Relaxed structures: Au5Sn with Cu on 10 of 20 Au sites and Zn on 2 of 4 Sn sites

The cell and atoms relaxed within their starting symmetry. The learned potential PET-MAD chose the sites of any additives.

The crystal (Au10Cu10Sn2Zn2), relaxed in r2SCAN:
24
Lattice="7.1379 0.1183 0.0307 0.8062 7.0371 0.0726 3.3022 3.0176 7.276" pbc="T T T"
Cu 6.098 1.28 0.071
Au 2.819 4.863 0.071
Zn 4.452 7.049 0.09
Cu 5.005 3.535 1.206
Au 2.544 2.183 1.308
Au 6.573 5.818 1.287
Cu 1.803 7.002 1.269
Cu 4.691 1.02 2.32
Au 7.027 2.359 2.388
Cu 1.504 4.496 2.436
Au 3.922 5.808 2.504
Sn 3.743 3.207 3.65
Cu 6.139 4.523 3.7
Sn 7.644 6.833 3.706
Cu 2.914 7.978 3.682
Au 8.315 3.32 4.828
Cu 5.856 2.089 4.904
Cu 2.661 5.504 4.933
Au 5.018 6.9 4.889
Au 4.714 4.207 6.129
Au 8.852 7.848 6.13
Au 7.314 5.479 6.207
Cu 4.042 9.056 6.206
Zn 3.727 6.465 7.299
